Relaxed structures from a DFT study of Ti(NMe2)4 adsorbed on a free monolayer of WSe2

They can include metastable forms and reference structures, such as a clean host or a free molecule. Learned potentials proposed many of the starting structures, and made any amorphous part.

A slab (C8H24N4Se32TiW16), relaxed in r2SCAN+rVV10 with the first atom held:
85
Lattice="13.1999 0 0 -6.5999 11.4314 0 0 0 27" pbc="T T F"
Se 1.65 0.953 5
Se 4.95 0.954 5.001
Se 8.248 0.954 5.004
Se 11.548 0.954 5.002
Se 0 3.811 4.997
Se 3.299 3.811 4.997
Se 6.598 3.811 4.996
Se 9.901 3.809 4.996
Se -1.648 6.671 4.997
Se 1.649 6.672 5.002
Se 4.947 6.673 4.998
Se 8.248 6.673 4.993
Se -3.299 9.531 4.998
Se 0 9.53 5.005
Se 3.297 9.53 5.004
Se 6.597 9.53 5
W 0 1.907 6.663
W 3.301 1.906 6.664
W 6.597 1.907 6.666
W 9.899 1.908 6.666
W -1.651 4.766 6.66
W 1.65 4.765 6.663
W 4.948 4.767 6.66
W 8.252 4.767 6.656
W -3.3 7.621 6.658
W -0.001 7.623 6.667
W 3.299 7.623 6.667
W 6.599 7.623 6.661
W -4.952 10.48 6.663
W -1.651 10.484 6.667
W 1.648 10.482 6.67
W 4.949 10.481 6.667
Se 1.651 0.954 8.327
Se 4.946 0.957 8.339
Se 8.248 0.958 8.334
Se 11.551 0.956 8.332
Se -0.003 3.814 8.324
Se 3.3 3.812 8.327
Se 6.603 3.819 8.317
Se 9.898 3.816 8.326
Se -1.653 6.669 8.327
Se 1.649 6.668 8.331
Se 4.95 6.67 8.329
Se 8.25 6.67 8.324
Se -3.302 9.523 8.321
Se -0.004 9.528 8.334
Se 3.299 9.528 8.333
Se 6.599 9.527 8.33
H 5.025 4.593 10.709
H -4.777 10.495 10.712
H 6.458 2.514 10.84
H 1.888 2.678 10.809
H -2.23 10.277 10.945
H 0.229 2.678 11.425
H 1.165 4.188 11.375
C 1.233 3.107 11.579
C 4.668 4.361 11.726
C -4.792 10.925 11.726
H 1.002 0.228 11.767
H 3.64 4.72 11.809
C 6.092 2.443 11.876
N 4.745 2.948 12.012
C -2.435 10.587 11.982
N 3.073 0.099 12.069
H 6.15 1.391 12.168
H 5.292 4.949 12.419
H -5.043 10.102 12.414
H -1.515 11.013 12.389
H 6.798 3.002 12.509
H -2.652 9.673 12.557
Ti 3.372 1.852 12.806
N 1.751 2.83 12.898
H -0.08 2.96 13.933
H 0.855 4.462 13.886
C 0.941 3.368 13.961
N 3.947 1.547 14.602
H 4.941 3.386 14.746
H -3.498 11.069 14.784
H 1.382 3.122 14.927
C 4.741 2.499 15.348
C 3.683 0.35 15.37
H 5.706 2.067 15.654
H -1.983 11.289 15.683
H 3.119 0.578 16.287
H 4.225 2.819 16.265

A slab (C8H24N4Se32TiW16), relaxed in r2SCAN+rVV10 with the first atom held:
85
Lattice="13.1999 0 0 -6.5999 11.4314 0 0 0 27" pbc="T T F"
Se 1.65 0.953 5
Se 4.951 0.953 4.999
Se 8.251 0.955 5
Se 11.552 0.953 5.001
Se 0.003 3.811 4.999
Se 3.3 3.811 4.996
Se 6.6 3.812 4.994
Se 9.903 3.81 4.996
Se -1.65 6.67 4.996
Se 1.652 6.67 4.999
Se 4.949 6.673 4.998
Se 8.249 6.67 4.998
Se -3.3 9.529 5
Se 0.001 9.53 4.999
Se 3.3 9.529 5.002
Se 6.6 9.527 5.003
W 0.001 1.907 6.665
W 3.301 1.906 6.663
W 6.6 1.909 6.663
W 9.901 1.907 6.664
W -1.646 4.765 6.66
W 1.653 4.763 6.663
W 4.95 4.766 6.658
W 8.252 4.762 6.659
W -3.299 7.622 6.662
W -0.001 7.624 6.66
W 3.3 7.624 6.666
W 6.599 7.62 6.666
W -4.949 10.48 6.666
W -1.649 10.48 6.665
W 1.65 10.482 6.665
W 4.951 10.48 6.666
Se 1.652 0.955 8.33
Se 4.951 0.955 8.329
Se 8.249 0.958 8.331
Se 11.551 0.955 8.33
Se 0.003 3.813 8.329
Se 3.307 3.811 8.328
Se 6.597 3.819 8.321
Se 9.905 3.813 8.324
Se -1.649 6.67 8.326
Se 1.646 6.67 8.323
Se 4.949 6.665 8.331
Se 8.254 6.663 8.325
Se -3.3 9.526 8.33
Se 0 9.527 8.329
Se 3.3 9.53 8.331
Se 6.601 9.526 8.331
H 3.148 7.587 10.674
H 8.168 3.73 10.758
H 6.034 2.499 10.867
H 2.458 5.178 10.917
H 6.572 7.177 10.88
H 8.155 7.701 11.474
H 6.752 8.784 11.596
C 3.5 7.543 11.716
C 7.074 7.735 11.683
C 7.959 4.143 11.759
H 8.409 5.136 11.815
H 4.332 8.242 11.819
C 5.925 2.902 11.887
N 6.54 4.203 12.019
C 2.806 5.268 11.958
H 4.855 2.943 12.108
N 3.898 6.206 12.086
H 3.101 4.271 12.294
H 2.671 7.905 12.345
H 8.478 3.49 12.48
H 6.381 2.169 12.571
H 1.94 5.579 12.563
Ti 5.593 5.677 12.831
N 6.749 7.173 12.974
H 8.461 7.855 13.997
C 7.364 7.867 14.075
H 7.054 8.922 14.109
N 5.208 5.087 14.607
H 6.878 3.825 14.723
H 3.46 6.221 14.821
H 7.081 7.397 15.017
C 6.02 4.128 15.324
C 4.06 5.504 15.382
H 5.445 3.225 15.581
H 3.42 4.648 15.644
H 6.396 4.551 16.267
H 4.366 5.978 16.326

A slab (C8H24N4Se32TiW16), relaxed in r2SCAN+rVV10 with the first atom held:
85
Lattice="13.1999 0 0 -6.5999 11.4314 0 0 0 27" pbc="T T F"
Se 1.65 0.953 5
Se 4.949 0.953 4.994
Se 8.253 0.951 4.995
Se 11.551 0.955 4.999
Se 0.002 3.811 4.999
Se 3.301 3.811 4.997
Se 6.6 3.812 4.993
Se 9.902 3.812 4.994
Se -1.649 6.669 5.001
Se 1.651 6.67 5.001
Se 4.952 6.671 5
Se 8.252 6.674 4.998
Se -3.299 9.526 5
Se 0.002 9.524 4.998
Se 3.302 9.526 5
Se 6.601 9.528 5.001
W 0.001 1.907 6.665
W 3.302 1.906 6.662
W 6.601 1.904 6.655
W 9.9 1.908 6.661
W -1.649 4.763 6.663
W 1.653 4.764 6.663
W 4.952 4.763 6.661
W 8.251 4.766 6.656
W -3.298 7.621 6.667
W 0 7.62 6.666
W 3.302 7.622 6.665
W 6.602 7.622 6.666
W -4.949 10.48 6.665
W -1.647 10.481 6.66
W 1.652 10.478 6.662
W 4.95 10.482 6.664
Se 1.652 0.954 8.329
Se 4.954 0.955 8.325
Se 8.249 0.954 8.324
Se 11.548 0.957 8.33
Se 0.004 3.812 8.326
Se 3.304 3.811 8.328
Se 6.603 3.806 8.318
Se 9.895 3.816 8.323
Se -1.649 6.665 8.333
Se 1.652 6.668 8.33
Se 4.953 6.668 8.329
Se 8.253 6.665 8.33
Se -3.295 9.531 8.325
Se 0.001 9.527 8.329
Se 3.301 9.528 8.329
Se 6.598 9.529 8.329
H -4.828 8.613 10.688
H 9.458 2.329 10.836
H -1.726 3.695 10.758
H 7.192 5.263 10.921
H -2.373 8.11 11.009
H 5.998 4.113 11.536
H 5.662 5.858 11.579
C 6.45 5.101 11.716
H 7.205 7.805 11.749
C 8.201 8.249 11.713
C 9.258 2.721 11.847
C -1.964 4.053 11.773
H -1.551 5.06 11.866
H 8.177 2.729 11.999
N 9.814 4.042 12.02
C -2.663 7.862 12.042
N -3.991 7.298 12.113
H -1.918 7.167 12.439
H -4.998 9.137 12.366
H -1.423 3.399 12.476
H 9.696 1.998 12.554
H -2.591 8.79 12.631
Ti 8.929 5.541 12.852
N 7.075 5.189 13.016
H 5.681 4.007 14.067
C 6.161 4.995 14.111
H 5.357 5.746 14.102
N 9.644 5.605 14.622
H 10.208 3.588 14.694
H -3.955 7.648 14.871
H 6.695 5.075 15.059
C 10.227 4.481 15.32
C -3.529 6.809 15.424
H -1.928 4.68 15.603
H -2.501 7.076 15.715
H 9.68 4.258 16.248
H 9.096 6.685 16.353

A slab (C8H24N4Se32TiW16), relaxed in r2SCAN+rVV10 with the first atom held:
85
Lattice="13.1999 0 0 -6.5999 11.4314 0 0 0 27" pbc="T T F"
Se 1.65 0.953 5
Se 4.952 0.953 5.002
Se 8.252 0.951 5.003
Se 11.554 0.951 5.003
Se 0.003 3.808 5.001
Se 3.303 3.807 5.003
Se 6.601 3.807 5.002
Se 9.902 3.806 5
Se -1.647 6.667 4.998
Se 1.653 6.667 5.001
Se 4.952 6.665 5.002
Se 8.252 6.664 4.998
Se -3.296 9.525 4.996
Se 0.005 9.524 5
Se 3.303 9.525 5.002
Se 6.601 9.523 4.998
W 0.004 1.903 6.668
W 3.3 1.902 6.668
W 6.602 1.903 6.668
W 9.903 1.902 6.667
W -1.65 4.763 6.662
W 1.653 4.763 6.665
W 4.953 4.761 6.667
W 8.252 4.759 6.663
W -3.298 7.619 6.662
W 0.002 7.619 6.665
W 3.303 7.619 6.667
W 6.603 7.618 6.664
W -4.948 10.478 6.66
W -1.646 10.478 6.662
W 1.653 10.477 6.667
W 4.955 10.476 6.667
Se 1.652 0.945 8.335
Se 4.95 0.949 8.332
Se 8.254 0.95 8.333
Se 11.554 0.95 8.332
Se 0 3.815 8.323
Se 3.302 3.808 8.332
Se 6.603 3.809 8.332
Se 9.903 3.809 8.331
Se -1.65 6.667 8.329
Se 1.652 6.667 8.331
Se 4.954 6.668 8.332
Se 8.252 6.663 8.327
Se -3.297 9.526 8.319
Se 0.001 9.524 8.331
Se 3.303 9.524 8.331
Se 6.608 9.524 8.327
H -4.569 8.487 10.723
H 1.312 2.807 10.75
H 5.372 10.574 10.825
H -1.161 2.673 10.876
H -3 10.437 11.193
H 4.588 9.086 11.379
H 3.741 10.643 11.504
H 7.089 8.437 11.594
C 4.724 10.156 11.607
C 8.147 8.687 11.691
C 1.342 2.405 11.775
H 2.279 1.851 11.876
C -1.044 2.277 11.898
N 0.202 1.564 12.054
H 11.306 1.624 12.105
N -4.882 10.061 12.098
C -3.487 10.432 12.18
H -4.603 7.991 12.417
H 1.384 3.269 12.457
H -1.104 3.141 12.58
H -3.372 11.429 12.614
H -2.924 9.732 12.817
Ti -6.214 11.244 12.833
N 5.303 10.369 12.913
H 4.318 8.789 13.902
C 4.487 9.872 13.991
H 3.497 10.353 14.002
N 0.929 0.123 14.638
H 0.234 2.095 14.767
H -4.845 9.637 14.84
H 4.972 10.067 14.947
C 0.745 1.351 15.379
C -4.98 10.552 15.42
H 1.708 1.775 15.703
H -3.988 10.903 15.743
H 0.146 1.185 16.287
H -5.543 10.296 16.331
